Relaxed structures from a DFT study of interstitial H near the interface of SiO2 on 4H-SiC(1-100)

They can include metastable forms and reference structures, such as a clean host or a free molecule. Learned potentials proposed many of the starting structures, and made any amorphous part.

A periodic cell (C80H5O69Si112, charge +1), relaxed in r2SCAN:
266
Lattice="12.3112 0 0 0 10.0772 0 -0.1149 0.7693 25.09" pbc="T T T"
Si 7.624 5.166 0.183
Si 4.528 5.276 0.172
C 7.762 7.071 0.201
C 1.487 7.175 0.236
C 4.603 7.19 0.156
H 3.029 10.026 0.174
Si 10.747 5.14 0.348
Si 1.478 5.284 0.304
C 10.742 7.032 0.374
Si 6.161 7.772 1.05
Si 6.094 2.691 1.137
Si 3.025 2.779 1.119
C 9.151 4.539 1.13
C 6.075 4.576 1.052
Si 3.052 7.759 1.127
Si 12.293 2.646 1.155
Si 9.182 2.695 1.227
C 12.299 4.531 1.171
C 3.032 4.672 1.182
Si 9.212 7.757 1.197
Si 12.28 7.755 1.183
C 3.038 9.627 1.199
C 12.231 9.633 1.193
C 6.164 9.654 1.16
C 9.189 9.652 1.181
Si 1.494 0.191 2.04
Si 4.588 0.201 2.019
C 1.524 2.084 2.032
C 4.548 2.1 2.006
Si 7.661 0.188 2.088
Si 10.721 0.183 2.094
C 7.629 2.084 2.071
C 10.742 2.078 2.074
Si 3.039 5.247 2.944
Si 6.107 5.216 2.872
Si 9.178 5.21 2.914
Si 12.279 5.197 2.944
C 3.048 7.136 2.919
C 6.145 7.115 2.854
C 12.282 7.098 2.945
C 9.204 7.106 2.95
Si 1.506 2.703 3.816
Si 4.563 2.707 3.796
Si 7.645 2.704 3.828
Si 10.739 2.701 3.833
C 1.505 4.593 3.843
C 4.58 4.598 3.805
C 7.64 4.592 3.803
C 10.725 4.588 3.818
Si 1.507 7.744 3.823
Si 7.66 7.734 3.809
Si 10.744 7.729 3.835
Si 4.598 7.75 3.778
C 1.492 9.632 3.825
C 4.588 9.639 3.805
C 7.662 9.622 3.848
C 10.732 9.618 3.856
Si 3.039 0.181 4.696
Si 6.116 0.185 4.704
Si 9.198 0.179 4.73
Si 12.273 0.181 4.724
C 3.035 2.077 4.702
C 6.103 2.078 4.696
C 9.196 2.076 4.716
C 12.275 2.079 4.723
Si 1.495 5.223 5.614
Si 4.579 5.225 5.577
Si 7.653 5.224 5.582
Si 10.732 5.222 5.595
C 1.501 7.117 5.612
C 4.59 7.121 5.573
C 7.661 7.116 5.593
C 10.74 7.112 5.613
Si 3.026 2.702 6.469
Si 6.109 2.701 6.46
Si 9.203 2.703 6.483
Si 12.266 2.703 6.498
C 3.041 4.592 6.494
C 6.112 4.588 6.464
C 9.199 4.593 6.484
C 12.259 4.592 6.51
Si 3.049 7.739 6.477
Si 6.124 7.743 6.468
Si 9.202 7.74 6.489
Si 12.271 7.739 6.506
C 3.034 9.627 6.481
C 6.12 9.631 6.483
C 9.204 9.627 6.506
C 12.269 9.628 6.508
C 4.565 2.075 7.336
C 7.66 2.076 7.344
C 1.49 2.076 7.379
C 10.729 2.085 7.415
Si 1.496 10.258 7.379
Si 4.574 10.257 7.35
Si 7.662 10.26 7.364
Si 10.737 10.262 7.401
Si 6.113 5.223 8.223
C 6.134 7.115 8.247
Si 3.039 5.22 8.271
Si 9.207 5.228 8.259
Si 12.253 5.221 8.292
C 3.051 7.114 8.27
C 9.207 7.118 8.276
C 12.264 7.115 8.302
Si 4.553 2.699 9.084
Si 7.664 2.706 9.096
C 7.652 4.593 9.092
Si 4.607 7.734 9.136
Si 7.669 7.747 9.143
C 4.578 9.617 9.125
C 7.67 9.63 9.145
Si 1.479 2.69 9.151
Si 10.727 2.71 9.203
C 1.484 4.581 9.162
C 4.596 4.589 9.156
C 10.714 4.603 9.236
Si 1.508 7.738 9.156
Si 10.724 7.744 9.197
C 1.489 9.625 9.166
C 10.736 9.633 9.191
C 6.107 2.059 9.9
C 3.03 2.05 9.993
Si 3.043 10.227 10.02
Si 6.117 10.249 9.98
C -0.042 2.087 10.109
C 9.158 2.078 10.069
Si -0.04 10.259 10.089
Si 9.196 10.271 10.058
Si 7.655 5.248 10.82
Si 1.487 5.223 10.924
Si 4.629 5.229 10.938
C 1.521 7.115 10.939
C 4.651 7.115 10.93
C 7.68 7.134 10.936
Si 10.718 5.255 11.047
C 10.709 7.147 11.03
Si 6.071 2.69 11.587
Si 3.011 2.693 11.732
C 3.051 4.572 11.748
C 6.197 4.574 11.815
C 9.103 4.555 11.795
Si -0.017 7.749 11.831
Si 3.101 7.687 11.791
Si 6.168 7.789 11.823
C 3.058 9.567 11.806
C 6.125 9.658 11.757
Si 9.169 2.695 11.852
Si 12.255 2.725 11.908
C -0.037 4.629 11.945
Si 9.164 7.819 11.89
C -0.038 9.611 11.892
C 9.19 9.706 11.86
C 4.575 2.062 12.527
Si 4.586 10.247 12.644
C 1.527 2.039 12.714
C 7.48 2.126 12.666
C 10.698 2.081 12.741
Si 1.542 10.208 12.701
Si 7.603 10.313 12.692
Si 10.744 10.28 12.805
O 8.671 4.846 13.2
O 3.289 6.892 13.246
O 0.045 7.072 13.334
Si 3.094 5.285 13.433
Si 7.08 4.584 13.492
O 6.377 7.472 13.458
O 8.951 7.537 13.52
Si 0.154 5.474 13.627
H 10.687 2.465 13.771
O 6.84 2.905 13.913
O 1.728 2.365 14.127
Si 4.84 2.87 14.079
H 4.627 9.841 14.064
O 4.255 4.4 14.218
O 1.66 5.091 14.193
O 1.704 9.661 14.21
O 7.572 9.708 14.205
H 1.587 3.314 14.269
Si 7.64 8.076 14.359
O 10.801 9.8 14.367
O 11.457 5.083 14.818
O 6.687 5.194 14.9
O 4.512 2.117 15.43
Si 1.738 8.989 15.671
O 2.777 7.735 15.752
Si 11.177 9.409 15.903
O 7.642 7.813 15.953
O 0.218 8.507 15.977
Si 11.354 4.698 16.392
Si 6.137 5.248 16.433
O 11.018 3.117 16.469
O 5.094 6.479 16.452
O 9.94 8.685 16.61
O 2.261 10.114 16.728
O 11.512 0.632 16.773
Si 3.983 7.572 16.838
Si 4.223 2.876 16.86
O 2.918 3.822 16.919
O 5.465 3.883 16.982
O 10.143 5.493 17.084
O 4.613 9.077 17.061
O 0.472 4.937 17.151
O 7.451 5.29 17.306
Si 8.501 8.366 17.268
Si 11.697 2.038 17.472
O 0.938 2.42 17.713
Si 3.567 10.183 17.7
Si 1.564 3.911 17.804
O 4.138 1.616 17.865
Si 8.838 5.558 18.048
O 7.771 9.653 17.979
O 3.272 7.145 18.229
O 8.693 7.164 18.373
O 11.027 2.132 18.926
O 8.946 4.38 19.166
O 3.198 9.642 19.178
O 1.924 4.309 19.327
Si 8.043 10.22 19.519
Si 3.358 8.066 19.568
O 9.615 9.796 19.612
O 7.926 1.804 19.791
O 4.848 7.832 20.132
Si 8.6 3.262 20.334
O 11.718 8.166 20.334
Si 11.312 2.168 20.525
O 2.116 7.665 20.486
O 7.045 9.337 20.499
Si 10.698 9.382 20.74
Si 1.273 4.338 20.82
O 0.254 3.089 20.943
O 11.564 0.65 21.041
O 0.456 5.739 20.977
O 9.95 2.81 21.113
Si 0.637 7.351 21.054
Si 6.132 8.088 21.08
O 6.944 6.686 21.233
O 7.805 4.191 21.434
O 2.471 4.148 21.925
O 9.7 8.985 21.94
Si 7.811 5.659 22.161
O 9.251 6.437 22.345
O 5.494 8.339 22.537
O 0.618 7.868 22.574
Si 9.388 7.902 23.066
O 2.929 8.956 23.113
Si 2.75 4.503 23.482
Si 1.398 8.777 23.641
Si 4.467 8.926 23.615
O 7.315 5.474 23.707
O 0.756 10.289 23.679
O 4.954 10.494 23.74
O 4.097 5.417 23.752
O 7.638 0.898 23.858
O 10.486 0.868 23.888
O 1.459 5.41 23.895
O 8.008 8.247 23.901
H 10.685 5.489 24.028
O 10.662 8.13 24.049
Si 11.976 1.029 24.561
Si 6.163 1.117 24.553
Si 9.062 1.204 24.6
O 2.859 3.257 24.561
O 5.953 2.727 24.748
O -0.095 2.648 24.766
O 9.073 2.826 24.816

A periodic cell (C80H5O69Si112, charge -1), relaxed in r2SCAN:
266
Lattice="12.3112 0 0 0 10.0772 0 -0.1149 0.7693 25.09" pbc="T T T"
Si 7.638 5.163 0.181
Si 4.541 5.274 0.173
C 7.778 7.068 0.209
C 1.504 7.182 0.236
C 4.62 7.188 0.162
H 3.05 10.026 0.179
Si 1.493 5.291 0.316
Si 10.764 5.139 0.352
C 10.759 7.031 0.374
Si 6.111 2.689 1.142
Si 3.041 2.78 1.122
C 9.167 4.537 1.13
C 6.09 4.573 1.052
Si 3.07 7.758 1.133
Si 6.178 7.768 1.059
Si -0.001 2.648 1.165
Si 9.199 2.693 1.232
C 0.004 4.533 1.179
C 3.049 4.673 1.187
Si 9.23 7.753 1.203
Si 12.297 7.756 1.186
C 3.058 9.627 1.203
C 9.207 9.649 1.185
C 12.249 9.635 1.198
C 6.183 9.652 1.165
Si 1.514 0.19 2.047
Si 4.608 0.199 2.027
C 1.544 2.083 2.034
C 4.565 2.098 2.007
Si 7.679 0.184 2.096
Si 10.739 0.181 2.102
C 7.646 2.081 2.073
C 10.758 2.076 2.077
Si 6.125 5.212 2.877
Si 9.195 5.206 2.919
C -0.009 7.097 2.946
C 3.068 7.133 2.922
C 6.164 7.111 2.857
Si -0.013 5.196 2.953
Si 3.06 5.245 2.951
C 9.223 7.103 2.953
Si 1.53 2.7 3.821
Si 4.584 2.703 3.803
Si 7.662 2.699 3.835
Si 10.757 2.696 3.84
C 1.527 4.59 3.844
C 4.6 4.594 3.808
C 7.658 4.587 3.804
C 10.742 4.584 3.819
Si 1.529 7.741 3.831
Si 4.618 7.746 3.789
Si 7.678 7.729 3.819
Si 10.763 7.725 3.843
C 1.515 9.629 3.826
C 4.609 9.634 3.808
C 7.681 9.617 3.851
C 10.751 9.615 3.858
Si -0.015 0.176 4.73
Si 3.062 0.177 4.708
Si 6.135 0.179 4.717
Si 9.216 0.173 4.739
C -0.012 2.074 4.714
C 3.059 2.073 4.706
C 6.121 2.073 4.699
C 9.211 2.071 4.715
Si 1.521 5.217 5.622
Si 4.602 5.218 5.589
Si 7.67 5.216 5.591
Si 10.751 5.215 5.602
C 1.526 7.112 5.612
C 4.611 7.115 5.575
C 7.679 7.109 5.595
C 10.76 7.107 5.614
Si -0.017 2.696 6.493
Si 3.055 2.695 6.484
Si 6.128 2.694 6.475
Si 9.217 2.695 6.489
C -0.027 4.585 6.499
C 3.067 4.586 6.498
C 6.131 4.582 6.469
C 9.216 4.585 6.482
Si -0.017 7.732 6.512
Si 3.073 7.732 6.491
Si 6.144 7.735 6.484
Si 9.22 7.733 6.499
C -0.016 9.62 6.502
C 3.059 9.62 6.485
C 6.138 9.623 6.488
C 9.222 9.621 6.506
C 1.516 2.069 7.373
C 4.591 2.068 7.353
C 7.673 2.069 7.351
C 10.758 2.075 7.38
Si 4.596 10.25 7.373
Si 1.521 10.251 7.389
Si 7.68 10.252 7.379
Si 10.761 10.253 7.399
Si 6.133 5.211 8.244
Si -0.031 5.212 8.288
Si 3.07 5.21 8.292
Si 9.221 5.216 8.268
C -0.023 7.106 8.293
C 3.077 7.105 8.274
C 6.153 7.106 8.252
C 9.224 7.109 8.274
Si 4.587 2.691 9.123
Si 7.673 2.695 9.121
C 7.669 4.582 9.098
C 4.601 9.606 9.138
C 7.687 9.62 9.147
Si 1.508 2.681 9.156
Si 10.759 2.699 9.166
C 1.506 4.573 9.152
C 4.623 4.581 9.177
C 10.742 4.592 9.204
Si 1.53 7.73 9.163
Si 4.631 7.721 9.162
Si 7.687 7.735 9.162
Si 10.746 7.732 9.198
C 1.517 9.617 9.166
C 10.765 9.619 9.174
C 3.055 2.044 10.004
C 6.125 2.056 9.96
C 9.21 2.066 10.001
Si 3.068 10.223 10.045
Si 6.137 10.249 10.01
Si 9.226 10.259 10.047
C -0.025 2.077 10.07
Si -0.017 10.25 10.089
Si 1.513 5.213 10.925
Si 7.667 5.219 10.853
C 1.539 7.108 10.929
C 4.675 7.1 10.947
C 7.697 7.117 10.942
Si 4.669 5.2 10.999
Si 10.743 5.238 11.02
C 10.732 7.13 11.009
Si 6.104 2.666 11.711
C 3.058 4.568 11.747
Si 3.038 2.686 11.761
Si 9.23 2.671 11.772
C 9.147 4.551 11.771
Si -0.001 7.733 11.827
Si 3.116 7.683 11.802
Si 6.19 7.783 11.843
C 3.079 9.563 11.824
C 6.15 9.655 11.772
C 9.23 9.674 11.831
Si -0.017 2.715 11.875
C 6.24 4.538 11.868
C -0.021 4.614 11.911
Si 9.19 7.8 11.889
C -0.014 9.598 11.886
C 1.529 2.023 12.646
C 4.577 2.066 12.621
C 7.646 2.101 12.603
C 10.744 2.068 12.686
Si 1.559 10.226 12.712
Si 4.61 10.258 12.685
Si 7.664 10.315 12.676
Si 10.764 10.276 12.783
O 8.739 4.983 13.13
O 3.258 6.897 13.244
O 0.023 7.04 13.316
Si 3.067 5.28 13.458
O 6.402 7.47 13.468
O 8.989 7.566 13.523
Si 7.213 4.457 13.563
Si 0.149 5.435 13.617
H 1.606 2.361 13.691
H 10.691 2.472 13.706
O 7.441 2.841 13.843
H 4.641 9.794 14.087
O 4.242 4.455 14.188
O 1.629 5.075 14.178
O 1.669 9.672 14.225
O 7.618 9.71 14.189
Si 4.358 2.759 14.307
Si 7.663 8.082 14.353
O 10.792 9.838 14.36
O 11.421 5.048 14.787
O 6.756 5.087 14.943
O 3.062 2.421 15.223
O 5.381 2.406 15.476
O 2.707 7.687 15.725
Si 1.675 8.938 15.663
O 7.657 7.816 15.944
O 0.145 8.457 15.93
Si 11.156 9.425 15.891
O 5.113 6.552 16.291
Si 11.287 4.68 16.363
Si 6.04 5.208 16.42
O 10.986 3.089 16.456
Si 4.101 2.918 16.629
O 9.916 8.74 16.624
Si 3.976 7.573 16.749
O 11.546 0.625 16.781
O 2.128 10.012 16.784
O 4.551 9.104 16.935
O 10.015 5.445 16.987
O 2.894 4.027 17.068
O 5.234 4.051 17.145
O 0.344 4.968 17.197
Si 8.486 8.364 17.261
O 7.32 5.353 17.371
Si 11.711 2.046 17.462
Si 3.521 10.211 17.606
O 4.027 1.644 17.674
O 0.93 2.466 17.71
Si 1.518 3.985 17.812
Si 8.755 5.553 18.001
O 7.738 9.636 17.989
O 3.334 7.157 18.187
O 8.71 7.165 18.363
O 11.037 2.134 18.929
O 8.91 4.38 19.14
O 3.265 9.668 19.129
O 1.772 4.366 19.372
Si 3.366 8.091 19.506
Si 8.005 10.228 19.505
O 9.582 9.822 19.628
O 7.879 1.808 19.779
O 4.812 7.83 20.179
Si 8.558 3.268 20.297
O 11.696 8.191 20.335
O 2.086 7.694 20.402
Si 11.279 2.183 20.527
O 7.022 9.348 20.51
Si 10.674 9.403 20.738
Si 1.199 4.366 20.862
O 0.177 3.12 21.037
Si 0.636 7.389 21.034
O 11.536 0.667 21.06
O 9.895 2.803 21.093
O 0.417 5.784 21.071
Si 6.118 8.093 21.077
O 6.947 6.699 21.236
O 7.784 4.198 21.425
O 2.432 4.151 21.94
O 9.69 8.989 21.949
Si 7.807 5.661 22.149
O 9.252 6.432 22.352
O 0.643 7.929 22.551
O 5.525 8.336 22.562
Si 9.395 7.898 23.066
O 2.956 8.967 23.122
Si 2.745 4.507 23.481
Si 1.422 8.797 23.641
Si 4.491 8.926 23.623
O 7.319 5.477 23.706
O 0.792 10.314 23.697
O 4.973 10.496 23.75
O 4.098 5.418 23.754
O 7.658 0.896 23.865
O 10.508 0.865 23.899
O 1.463 5.422 23.909
O 8.025 8.251 23.915
H 10.708 5.488 24.033
O 10.675 8.12 24.046
Si 11.998 1.037 24.569
Si 6.183 1.115 24.561
Si 9.083 1.2 24.606
O 2.866 3.262 24.565
O -0.082 2.656 24.773
O 5.973 2.725 24.751
O 9.092 2.822 24.82

A periodic cell (C80H5O69Si112, charge -1), relaxed in r2SCAN:
266
Lattice="12.3112 0 0 0 10.0772 0 -0.1149 0.7693 25.09" pbc="T T T"
Si 7.625 5.165 0.183
Si 4.53 5.277 0.175
C 7.764 7.07 0.202
C 1.489 7.178 0.233
C 4.606 7.19 0.151
H 3.032 10.026 0.174
Si 1.479 5.287 0.31
Si 10.749 5.139 0.353
C 10.745 7.031 0.376
C 6.075 4.574 1.048
Si 6.093 2.69 1.137
Si 3.026 2.779 1.121
C 9.151 4.537 1.126
Si 3.054 7.759 1.13
Si 6.162 7.77 1.054
Si 12.294 2.645 1.159
Si 9.182 2.693 1.227
C 12.301 4.531 1.172
C 3.034 4.673 1.181
Si 9.214 7.755 1.2
Si 12.282 7.755 1.188
C 3.04 9.626 1.197
C 9.189 9.65 1.18
C 12.233 9.633 1.194
C 6.164 9.653 1.158
Si 1.497 0.19 2.046
Si 4.589 0.2 2.025
C 1.527 2.083 2.029
C 4.548 2.099 2.003
Si 7.66 0.186 2.092
Si 10.721 0.181 2.099
C 7.628 2.083 2.065
C 10.741 2.076 2.07
C 6.142 7.113 2.849
Si 3.041 5.246 2.949
Si 6.105 5.213 2.876
Si 9.175 5.207 2.918
C 3.049 7.134 2.915
C 9.203 7.104 2.948
C 12.284 7.097 2.944
Si 12.28 5.195 2.951
Si 1.51 2.701 3.82
Si 4.563 2.705 3.802
Si 7.64 2.701 3.829
Si 10.737 2.697 3.836
C 1.508 4.591 3.841
C 4.579 4.596 3.804
C 7.636 4.589 3.798
C 10.723 4.585 3.813
Si 1.51 7.741 3.83
Si 4.596 7.747 3.787
Si 7.655 7.731 3.813
Si 10.743 7.726 3.841
C 1.495 9.63 3.822
C 4.588 9.636 3.804
C 7.658 9.619 3.844
C 10.73 9.616 3.853
Si 3.041 0.178 4.708
Si 6.114 0.181 4.714
Si 9.193 0.176 4.733
Si 12.275 0.178 4.728
C 3.038 2.075 4.702
C 6.101 2.075 4.693
C 9.188 2.073 4.705
C 12.277 2.076 4.708
Si 1.499 5.219 5.622
Si 4.576 5.22 5.589
Si 7.644 5.219 5.587
Si 10.729 5.218 5.599
C 1.504 7.114 5.608
C 4.585 7.117 5.572
C 7.652 7.112 5.583
C 10.738 7.109 5.609
Si 3.031 2.698 6.484
Si 6.103 2.697 6.471
Si 9.19 2.698 6.48
Si 12.268 2.699 6.49
C 3.042 4.59 6.499
C 6.106 4.585 6.465
C 9.191 4.588 6.471
C 12.261 4.588 6.497
Si 3.047 7.734 6.497
Si 6.119 7.738 6.48
Si 9.191 7.736 6.487
Si 12.273 7.734 6.511
C 3.036 9.623 6.483
C 6.115 9.626 6.482
C 9.195 9.623 6.497
C 12.271 9.623 6.498
C 4.568 2.071 7.347
C 7.648 2.072 7.346
C 1.49 2.072 7.367
C 10.725 2.079 7.368
Si 1.498 10.254 7.39
Si 4.574 10.253 7.372
Si 7.654 10.256 7.376
Si 10.733 10.258 7.39
Si 6.101 5.214 8.244
C 6.126 7.108 8.245
Si 3.042 5.212 8.302
Si 9.194 5.221 8.257
Si 12.258 5.215 8.291
C 3.048 7.109 8.28
C 9.188 7.113 8.254
C 12.266 7.109 8.29
Si 4.557 2.696 9.12
Si 7.642 2.7 9.119
C 7.644 4.587 9.084
C 4.579 9.608 9.134
C 7.659 9.624 9.146
Si 1.48 2.687 9.152
Si 10.719 2.705 9.153
C 1.48 4.58 9.165
C 4.594 4.585 9.181
C 10.714 4.595 9.193
Si 1.504 7.73 9.184
Si 4.606 7.723 9.164
Si 7.657 7.74 9.155
Si 10.71 7.736 9.169
C 1.49 9.619 9.165
C 10.732 9.625 9.16
C 3.03 2.04 9.987
C 6.096 2.061 9.96
C 9.172 2.069 10.006
C 12.241 2.088 10.041
Si 3.046 10.219 10.044
Si 6.109 10.254 10.014
Si 9.197 10.264 10.044
Si 12.261 10.261 10.071
Si 7.643 5.228 10.834
C 4.657 7.104 10.938
C 7.667 7.127 10.937
Si 1.494 5.219 10.959
Si 4.626 5.211 11.019
Si 10.719 5.243 11.008
C 1.505 7.111 10.964
C 10.683 7.133 10.955
Si 2.983 2.691 11.744
Si 6.064 2.681 11.708
C 9.122 4.552 11.748
Si 9.187 2.679 11.782
Si 12.247 2.72 11.844
C 3.028 4.57 11.775
C 6.227 4.553 11.845
Si 12.237 7.747 11.79
C 3.068 9.546 11.821
C 6.12 9.666 11.785
C 9.201 9.685 11.834
C -0.05 4.632 11.935
Si 3.114 7.642 11.855
Si 6.159 7.787 11.851
Si 9.166 7.805 11.866
C 12.255 9.595 11.856
C 1.458 1.958 12.534
C 4.539 2.104 12.63
C 7.589 2.118 12.635
C 10.707 2.071 12.681
Si 1.529 10.201 12.65
Si 4.575 10.288 12.694
Si 7.633 10.326 12.682
Si 10.749 10.28 12.774
O 8.722 4.938 13.117
O 3.354 6.831 13.242
O 12.05 7.122 13.288
Si 7.168 4.49 13.539
O 6.405 7.476 13.481
O 8.988 7.559 13.505
H 1.506 2.312 13.568
Si 3.009 5.157 13.597
Si 0.068 5.554 13.621
H 10.68 2.487 13.697
O 7.29 2.858 13.88
O 4.591 4.667 14.148
H 4.617 9.815 14.094
Si 4.166 3.046 14.18
O 1.538 5.587 14.221
O 1.696 9.734 14.203
O 7.618 9.712 14.198
O 2.627 3.513 14.275
Si 7.679 8.082 14.346
O 10.845 9.838 14.358
O 11.382 5.07 14.806
O 6.967 5.151 14.986
O 4.521 2.188 15.492
Si 1.802 9.02 15.638
O 2.858 7.787 15.727
Si 11.242 9.431 15.877
O 7.715 7.831 15.952
O 0.284 8.53 15.973
Si 11.373 4.702 16.373
Si 6.22 5.234 16.417
O 5.166 6.472 16.414
O 11.044 3.12 16.496
O 10.011 8.725 16.617
O 2.347 10.149 16.694
O 11.592 0.644 16.771
Si 4.06 7.565 16.797
Si 4.322 2.894 16.936
O 3.049 3.881 17.114
O 5.576 3.887 17.052
O 0.506 4.943 17.121
O 10.173 5.488 17.108
O 4.688 9.066 17.084
Si 8.569 8.385 17.252
O 7.435 5.398 17.436
Si 11.759 2.049 17.469
O 1 2.443 17.694
Si 3.638 10.188 17.684
Si 1.603 3.945 17.806
O 4.235 1.602 17.923
O 7.815 9.667 17.969
Si 8.875 5.598 18.067
O 3.328 7.124 18.189
O 8.799 7.216 18.391
O 11.105 2.124 18.94
O 3.205 9.622 19.148
O 8.993 4.405 19.19
O 1.851 4.346 19.357
Si 3.367 8.046 19.52
Si 8.05 10.236 19.501
O 9.626 9.838 19.635
O 7.924 1.822 19.778
O 4.84 7.824 20.145
Si 8.612 3.273 20.32
O 11.719 8.175 20.329
O 2.111 7.632 20.432
Si 11.327 2.162 20.54
O 7.046 9.347 20.481
Si 10.704 9.391 20.746
Si 1.242 4.353 20.849
O 0.241 3.094 21.018
O 0.424 5.751 21.033
Si 0.642 7.359 21.041
O 11.579 0.647 21.073
O 9.947 2.789 21.108
Si 6.135 8.096 21.065
O 6.954 6.697 21.233
O 7.811 4.192 21.435
O 2.466 4.161 21.931
O 9.704 8.977 21.94
Si 7.814 5.661 22.155
O 9.258 6.432 22.349
O 5.51 8.352 22.533
O 0.638 7.9 22.553
Si 9.395 7.897 23.067
O 2.94 8.963 23.111
Si 2.748 4.51 23.485
Si 1.408 8.787 23.641
Si 4.478 8.927 23.613
O 7.315 5.478 23.703
O 0.768 10.3 23.687
O 4.958 10.497 23.738
O 4.097 5.422 23.752
O 7.641 0.896 23.859
O 10.49 0.864 23.892
O 1.457 5.418 23.898
O 8.017 8.246 23.902
H 10.691 5.492 24.032
O 10.672 8.123 24.048
Si 11.98 1.031 24.567
Si 6.166 1.116 24.557
Si 9.065 1.201 24.604
O 2.859 3.261 24.56
O 5.954 2.727 24.744
O -0.096 2.65 24.766
O 9.075 2.823 24.813
